Relaxed surfaces of Pt (P63/mmc)

Miller indices refer to the conventional cell with roughly a = 2.8 Å, c = 9.3 Å. A slab's termination, or an adsorbate's site, needn't be the most stable one. Unless it was free, the lattice is the bulk crystal's, which may come from another functional.

A (10-10) slab (Pt28), relaxed in r2SCAN with the first 12 atoms held:
28
Lattice="2.7587 0 0 0 9.3098 0 0 0 30.1474" pbc="T T F"
Pt 0 6.982 11.888
Pt 1.379 0 12.685
Pt 1.379 4.655 12.685
Pt 0 2.327 13.481
Pt 1.379 6.982 14.277
Pt 0 0 15.074
Pt 0 4.655 15.074
Pt 1.379 2.327 15.87
Pt 0 6.982 16.666
Pt 1.379 0 17.463
Pt 1.379 4.655 17.463
Pt 0 2.327 18.259
Pt 0 6.982 7.358
Pt 1.379 0.024 7.855
Pt 1.379 4.63 7.855
Pt 0 2.327 8.472
Pt 1.379 6.982 9.649
Pt 0 0.049 10.275
Pt 0 4.606 10.275
Pt 1.379 2.327 11.025
Pt 1.379 6.982 19.122
Pt 0 4.704 19.872
Pt 0 9.26 19.872
Pt 1.379 2.327 20.499
Pt 0 6.982 21.675
Pt 1.379 4.679 22.293
Pt 1.379 9.285 22.293
Pt 0 2.327 22.789

A (10-13) slab (Pt28), relaxed in r2SCAN with the first 9 atoms held:
28
Lattice="2.7587 0 0 1.3794 11.7491 0 0 0 27.3138" pbc="T T F"
Pt 1.379 2.231 11.843
Pt 2.759 4.561 12.631
Pt 2.759 7.377 12.789
Pt 2.759 10.193 12.947
Pt 2.759 0.774 13.736
Pt 1.379 3.104 14.525
Pt 1.379 5.919 14.682
Pt 1.379 8.735 14.84
Pt 2.759 11.065 15.629
Pt 2.759 0.119 7.335
Pt 2.759 2.864 7.454
Pt 1.379 5.149 7.998
Pt 2.759 7.366 8.748
Pt 2.759 10.041 8.71
Pt 1.379 1.351 9.304
Pt 2.759 3.746 10.021
Pt 1.379 6.056 10.775
Pt 1.379 8.835 10.766
Pt 1.379 11.544 11.045
Pt 2.759 1.601 16.47
Pt 2.759 4.448 16.584
Pt 2.759 7.216 16.681
Pt 1.379 9.574 17.399
Pt 1.379 0.414 18.511
Pt 1.379 3.056 18.478
Pt 1.379 5.761 18.633
Pt 2.759 7.988 19.377
Pt 1.379 10.289 19.869

A (0001) slab (Pt8), relaxed in r2SCAN with the first 4 atoms held:
8
Lattice="2.7587 0 0 -1.3794 2.3891 0 0 0 30.5121" pbc="T T F"
Pt 0 1.593 11.765
Pt 0 0 14.092
Pt 1.379 0.796 16.42
Pt 0 0 18.747
Pt 1.379 0.796 7.125
Pt 0 0 9.444
Pt 0 1.593 21.051
Pt 0 0 23.398

A (10-11) slab (Pt28), relaxed in r2SCAN with the first 12 atoms held:
28
Lattice="2.7587 0 0 1.3794 9.6114 0 0 0 29.4547" pbc="T T F"
Pt 1.379 8.424 11.738
Pt 1.379 5.773 12.702
Pt 2.759 3.321 12.895
Pt 1.379 0.869 13.088
Pt 2.759 7.83 14.052
Pt 2.759 5.18 15.017
Pt 1.379 2.727 15.209
Pt 2.759 0.275 15.402
Pt 1.379 7.236 16.367
Pt 1.379 4.586 17.331
Pt 2.759 2.133 17.524
Pt 2.759 9.292 17.716
Pt 2.759 0.204 7.394
Pt 1.379 7.072 8.134
Pt 1.379 2.38 8.172
Pt 2.759 4.693 8.167
Pt 2.759 9.065 9.529
Pt 2.758 6.345 10.441
Pt 1.379 3.922 10.539
Pt 2.757 1.545 10.7
Pt 2.756 6.57 18.727
Pt 2.763 4.003 19.673
Pt 1.379 1.478 19.804
Pt 1.378 8.62 19.901
Pt 1.379 5.878 21.258
Pt 1.384 3.199 21.907
Pt 2.758 8.069 22.148
Pt 2.76 0.844 22.171

A (10-11) slab (Pt56), relaxed in r2SCAN with the first 26 atoms held:
56
Lattice="2.7587 0 0 0 19.2229 0 0 0 30.4189" pbc="T T F"
Pt 1.379 8.424 11.738
Pt 0 18.035 11.738
Pt 1.379 5.773 12.702
Pt 0 15.385 12.702
Pt 0 3.321 12.895
Pt 1.379 12.932 12.895
Pt 1.379 0.869 13.088
Pt 0 10.48 13.088
Pt 0 7.83 14.052
Pt 1.379 17.441 14.052
Pt 0 5.18 15.017
Pt 1.379 14.791 15.017
Pt 1.379 2.727 15.209
Pt 0 12.339 15.209
Pt 0 0.275 15.402
Pt 1.379 9.886 15.402
Pt 1.379 7.236 16.367
Pt 0 16.847 16.367
Pt 1.379 4.586 17.331
Pt 0 14.197 17.331
Pt 0 2.133 17.524
Pt 1.379 11.745 17.524
Pt 0 9.292 17.716
Pt 1.379 18.904 17.716
Pt 0 6.642 18.681
Pt 1.379 16.254 18.681
Pt 0 0.119 7.365
Pt 0 16.553 8.139
Pt 1.379 2.281 8.233
Pt 0 4.615 8.219
Pt 1.379 14.165 8.207
Pt 1.379 6.993 8.272
Pt 0 11.823 8.501
Pt 0 9.148 9.209
Pt 1.379 18.611 9.501
Pt 0 6.377 10.504
Pt 1.379 15.95 10.451
Pt 1.379 3.912 10.562
Pt 0 13.528 10.609
Pt 0 1.503 10.701
Pt 1.379 11.017 10.752
Pt 0 3.952 19.718
Pt 1.379 13.66 19.667
Pt 0 11.149 19.81
Pt 1.379 1.543 19.857
Pt 0 18.301 19.915
Pt 1.379 8.727 19.968
Pt 1.379 6.066 20.917
Pt 0 15.529 21.209
Pt 0 12.854 21.918
Pt 1.379 17.684 22.147
Pt 0 0.84 22.2
Pt 1.379 3.173 22.186
Pt 1.379 10.512 22.212
Pt 0 8.124 22.28
Pt 0 5.336 23.053

A (31-40) slab (Pt64), relaxed in r2SCAN with the first 24 atoms held:
64
Lattice="9.3098 0 0 0 9.9467 0 0 0 25.0428" pbc="T T F"
Pt 2.327 7.269 10.644
Pt 0 1.53 10.865
Pt 4.655 1.53 10.865
Pt 6.982 5.738 11.086
Pt 2.327 0 11.307
Pt 0 4.208 11.527
Pt 4.655 4.208 11.527
Pt 6.982 8.416 11.748
Pt 2.327 2.678 11.969
Pt 0 6.886 12.19
Pt 4.655 6.886 12.19
Pt 6.982 1.148 12.411
Pt 2.327 5.356 12.632
Pt 0 9.564 12.853
Pt 4.655 9.564 12.853
Pt 6.982 3.826 13.074
Pt 2.327 8.034 13.294
Pt 0 2.295 13.515
Pt 4.655 2.295 13.515
Pt 6.982 6.504 13.736
Pt 2.327 0.765 13.957
Pt 0 4.973 14.178
Pt 4.655 4.973 14.178
Pt 6.982 9.182 14.399
Pt 6.982 9.568 7.436
Pt 0.017 8.18 7.734
Pt 4.638 8.18 7.734
Pt 6.982 2.211 8.025
Pt 2.327 6.816 8.12
Pt 0.031 0.859 8.182
Pt 4.624 0.859 8.182
Pt 2.327 9.448 8.439
Pt 6.982 4.761 8.564
Pt 0.024 3.423 8.83
Pt 4.631 3.423 8.83
Pt 6.982 7.359 8.875
Pt 2.327 2.021 9.207
Pt 0.006 6.036 9.388
Pt 4.649 6.036 9.388
Pt 2.327 4.623 9.843
Pt 6.982 0.276 9.925
Pt 0.017 8.775 10.261
Pt 4.638 8.775 10.261
Pt 6.982 3.026 10.578
Pt 2.327 3.477 14.465
Pt 4.672 7.676 14.782
Pt 9.292 7.676 14.782
Pt 2.327 6.228 15.118
Pt 6.982 1.881 15.2
Pt 4.661 0.468 15.655
Pt 9.304 0.468 15.655
Pt 6.982 4.482 15.836
Pt 4.679 3.081 16.213
Pt 9.286 3.081 16.213
Pt 2.327 9.091 16.168
Pt 2.327 1.743 16.479
Pt 6.982 7.002 16.604
Pt 4.685 5.644 16.861
Pt 9.279 5.644 16.861
Pt 6.982 9.634 16.923
Pt 2.327 4.293 17.018
Pt 4.672 8.27 17.309
Pt 9.293 8.27 17.309
Pt 2.327 6.882 17.606

A (30-31) slab (Pt52), relaxed in r2SCAN with the first 21 atoms held:
52
Lattice="2.7587 0 0 1.3794 28.0313 0 0 0 24.9319" pbc="T T F"
Pt 2.759 8.869 10.482
Pt 1.379 1.844 10.681
Pt 2.759 13.507 10.879
Pt 1.379 25.169 11.077
Pt 2.759 18.145 11.276
Pt 1.379 11.12 11.474
Pt 2.759 22.782 11.672
Pt 2.759 6.414 11.871
Pt 2.759 27.42 12.069
Pt 1.379 20.396 12.268
Pt 1.379 4.027 12.466
Pt 2.759 15.69 12.664
Pt 1.379 8.665 12.863
Pt 2.759 1.64 13.061
Pt 1.379 13.303 13.259
Pt 2.759 24.966 13.458
Pt 1.379 17.941 13.656
Pt 2.759 10.916 13.855
Pt 1.379 22.579 14.053
Pt 1.379 6.21 14.251
Pt 1.379 27.217 14.45
Pt 2.759 6.87 7.365
Pt 2.759 27.929 7.525
Pt 1.379 4.476 7.665
Pt 2.759 2.169 8.064
Pt 1.379 9.149 8.106
Pt 2.759 16.115 8.173
Pt 1.379 13.717 8.477
Pt 2.759 25.358 8.715
Pt 1.379 18.42 8.896
Pt 2.759 11.372 8.969
Pt 1.379 23.002 9.254
Pt 1.379 6.581 9.639
Pt 2.759 20.655 9.763
Pt 1.379 27.625 9.768
Pt 2.759 4.176 10.085
Pt 1.379 15.886 10.437
Pt 2.759 20.205 14.496
Pt 2.759 3.823 14.822
Pt 1.379 15.453 15.159
Pt 1.379 1.447 15.289
Pt 2.759 8.41 15.427
Pt 2.759 13.106 15.678
Pt 2.759 17.69 16.042
Pt 1.379 24.743 15.964
Pt 1.379 10.722 16.115
Pt 2.759 22.395 16.455
Pt 2.759 5.925 16.609
Pt 1.379 19.997 16.762
Pt 2.759 26.969 16.854
Pt 1.379 3.639 17.258
Pt 2.759 1.246 17.564

A (30-32) slab (Pt56), relaxed in r2SCAN with the first 22 atoms held:
56
Lattice="2.7587 0 0 0 28.3351 0 0 0 25.2095" pbc="T T F"
Pt 0 8.371 10.642
Pt 1.379 22.538 10.642
Pt 1.379 15.387 11.035
Pt 0 20.11 11.035
Pt 0 12.959 11.427
Pt 1.379 27.126 11.427
Pt 0 5.808 11.82
Pt 1.379 10.53 11.82
Pt 1.379 3.38 12.212
Pt 0 17.547 12.212
Pt 0 0.951 12.605
Pt 1.379 24.564 12.605
Pt 1.379 7.968 12.997
Pt 0 22.135 12.997
Pt 0 14.984 13.39
Pt 1.379 19.707 13.39
Pt 1.379 12.556 13.782
Pt 0 26.724 13.782
Pt 1.379 5.405 14.175
Pt 0 10.128 14.175
Pt 0 2.977 14.567
Pt 1.379 17.144 14.567
Pt 0 6.6 7.374
Pt 1.379 4.186 7.484
Pt 0 18.435 7.732
Pt 0 1.854 7.926
Pt 1.379 25.369 8.095
Pt 1.379 8.844 8.28
Pt 0 22.99 8.251
Pt 1.379 20.655 8.507
Pt 0 15.77 8.695
Pt 0 27.606 8.865
Pt 1.379 13.376 9.032
Pt 0 10.999 9.336
Pt 1.379 6.184 9.619
Pt 0 3.759 9.894
Pt 1.379 17.939 9.937
Pt 1.379 1.285 10.247
Pt 0 24.981 10.371
Pt 1.379 0.534 14.838
Pt 0 24.23 14.963
Pt 0 7.576 15.273
Pt 1.379 21.756 15.315
Pt 0 19.33 15.59
Pt 1.379 14.516 15.873
Pt 0 12.139 16.177
Pt 1.379 26.244 16.344
Pt 1.379 9.745 16.514
Pt 0 4.86 16.702
Pt 0 16.671 16.929
Pt 1.379 2.525 16.958
Pt 0 0.146 17.114
Pt 1.379 23.661 17.283
Pt 1.379 7.08 17.478
Pt 0 21.329 17.726
Pt 1.379 18.915 17.835

A (20-21) slab (Pt72), relaxed in r2SCAN with the first 30 atoms held:
72
Lattice="2.7587 0 0 0 37.5444 0 0 0 24.8836" pbc="T T F"
Pt 0 1.903 10.566
Pt 1.379 20.675 10.566
Pt 1.379 8.93 10.665
Pt 0 27.702 10.665
Pt 0 15.957 10.763
Pt 1.379 34.729 10.763
Pt 1.379 13.547 11.257
Pt 0 32.319 11.257
Pt 0 11.137 11.751
Pt 1.379 18.164 11.849
Pt 1.379 29.909 11.751
Pt 0 36.936 11.849
Pt 1.379 6.419 11.948
Pt 0 25.191 11.948
Pt 0 4.009 12.442
Pt 1.379 22.781 12.442
Pt 1.379 1.599 12.935
Pt 0 20.371 12.935
Pt 0 8.626 13.034
Pt 1.379 27.398 13.034
Pt 1.379 15.653 13.133
Pt 0 34.425 13.133
Pt 0 13.243 13.627
Pt 1.379 32.015 13.627
Pt 1.379 10.833 14.12
Pt 0 29.605 14.12
Pt 0 17.86 14.219
Pt 1.379 36.632 14.219
Pt 0 6.115 14.318
Pt 1.379 24.887 14.318
Pt 0 0.092 7.333
Pt 1.379 7.067 7.467
Pt 0 25.809 7.47
Pt 0 4.662 7.663
Pt 1.379 23.4 7.672
Pt 1.379 2.34 7.959
Pt 0 21.084 8.222
Pt 0 9.314 8.305
Pt 1.379 28.087 8.283
Pt 0 35.018 8.407
Pt 1.379 16.263 8.511
Pt 0 13.864 8.845
Pt 1.379 32.641 8.845
Pt 0 30.279 9.25
Pt 1.379 11.505 9.26
Pt 0 18.539 9.3
Pt 1.379 37.234 9.56
Pt 0 6.68 9.726
Pt 1.379 25.487 9.73
Pt 1.379 4.257 10.069
Pt 0 23.091 10.098
Pt 1.379 3.699 14.785
Pt 0 22.533 14.815
Pt 0 1.303 15.153
Pt 1.379 20.11 15.158
Pt 0 27.1 15.324
Pt 1.379 8.251 15.584
Pt 0 15.285 15.623
Pt 1.379 34.056 15.634
Pt 1.379 12.926 16.039
Pt 0 31.693 16.038
Pt 0 10.527 16.372
Pt 1.379 29.317 16.476
Pt 1.379 17.476 16.579
Pt 0 36.248 16.601
Pt 1.379 5.706 16.661
Pt 0 24.45 16.925
Pt 0 3.39 17.212
Pt 1.379 22.128 17.221
Pt 1.379 0.981 17.414
Pt 0 19.723 17.417
Pt 1.379 26.698 17.551

A (20-21) slab (Pt36), relaxed in r2SCAN with the first 15 atoms held:
36
Lattice="2.7587 0 0 1.3794 18.7722 0 0 0 24.7848" pbc="T T F"
Pt 2.759 1.903 10.566
Pt 1.379 8.93 10.665
Pt 2.759 15.957 10.763
Pt 1.379 13.547 11.257
Pt 2.759 11.137 11.751
Pt 1.379 18.164 11.849
Pt 1.379 6.419 11.948
Pt 2.759 4.009 12.442
Pt 1.379 1.599 12.935
Pt 2.759 8.626 13.034
Pt 1.379 15.653 13.133
Pt 2.759 13.243 13.627
Pt 1.379 10.833 14.12
Pt 2.759 17.86 14.219
Pt 2.759 6.115 14.318
Pt 2.759 0.109 7.334
Pt 1.379 7.084 7.469
Pt 2.759 4.677 7.662
Pt 1.379 2.356 7.957
Pt 2.759 9.333 8.311
Pt 1.379 16.256 8.409
Pt 2.759 13.882 8.845
Pt 1.379 11.526 9.253
Pt 2.759 18.468 9.559
Pt 2.759 6.685 9.726
Pt 1.379 4.261 10.068
Pt 1.379 3.705 14.787
Pt 2.759 1.309 15.153
Pt 1.379 8.261 15.581
Pt 2.759 15.31 15.627
Pt 1.379 12.946 16.038
Pt 2.759 10.545 16.371
Pt 1.379 17.501 16.608
Pt 1.379 5.725 16.662
Pt 2.759 3.412 17.213
Pt 1.379 1.006 17.417

A (10-13) slab (Pt56), relaxed in r2SCAN with the first 18 atoms held:
56
Lattice="2.7587 0 0 0 23.4983 0 0 0 27.4716" pbc="T T F"
Pt 1.379 2.231 11.843
Pt 0 13.98 11.843
Pt 0 4.561 12.631
Pt 1.379 16.31 12.631
Pt 0 7.377 12.789
Pt 1.379 19.126 12.789
Pt 0 10.193 12.947
Pt 1.379 21.942 12.947
Pt 0 0.774 13.736
Pt 1.379 12.523 13.736
Pt 1.379 3.104 14.525
Pt 0 14.853 14.525
Pt 1.379 5.919 14.682
Pt 0 17.669 14.682
Pt 1.379 8.735 14.84
Pt 0 20.484 14.84
Pt 0 11.065 15.629
Pt 1.379 22.814 15.629
Pt 0 0.182 7.306
Pt 0 2.925 7.437
Pt 1.379 14.676 7.649
Pt 1.379 5.209 7.992
Pt 0 16.983 8.11
Pt 1.379 21.879 8.725
Pt 0 7.426 8.833
Pt 1.379 19.213 8.759
Pt 0 12.762 8.917
Pt 0 10.148 8.987
Pt 1.379 1.384 9.288
Pt 0 3.75 10.009
Pt 1.379 15.471 10.09
Pt 1.379 6.019 10.777
Pt 0 17.871 10.789
Pt 0 20.63 10.778
Pt 1.379 8.801 10.879
Pt 1.379 11.669 11
Pt 0 23.328 11.051
Pt 0 1.718 16.421
Pt 1.379 13.377 16.471
Pt 1.379 16.244 16.593
Pt 0 4.415 16.693
Pt 0 7.174 16.682
Pt 1.379 19.026 16.695
Pt 1.379 9.575 17.382
Pt 0 21.296 17.463
Pt 1.379 0.163 18.183
Pt 0 14.898 18.485
Pt 0 12.284 18.554
Pt 0 17.62 18.639
Pt 1.379 3.167 18.746
Pt 1.379 5.832 18.712
Pt 0 8.062 19.362
Pt 1.379 19.836 19.48
Pt 1.379 10.37 19.823
Pt 0 22.12 20.035
Pt 0 1.365 20.165
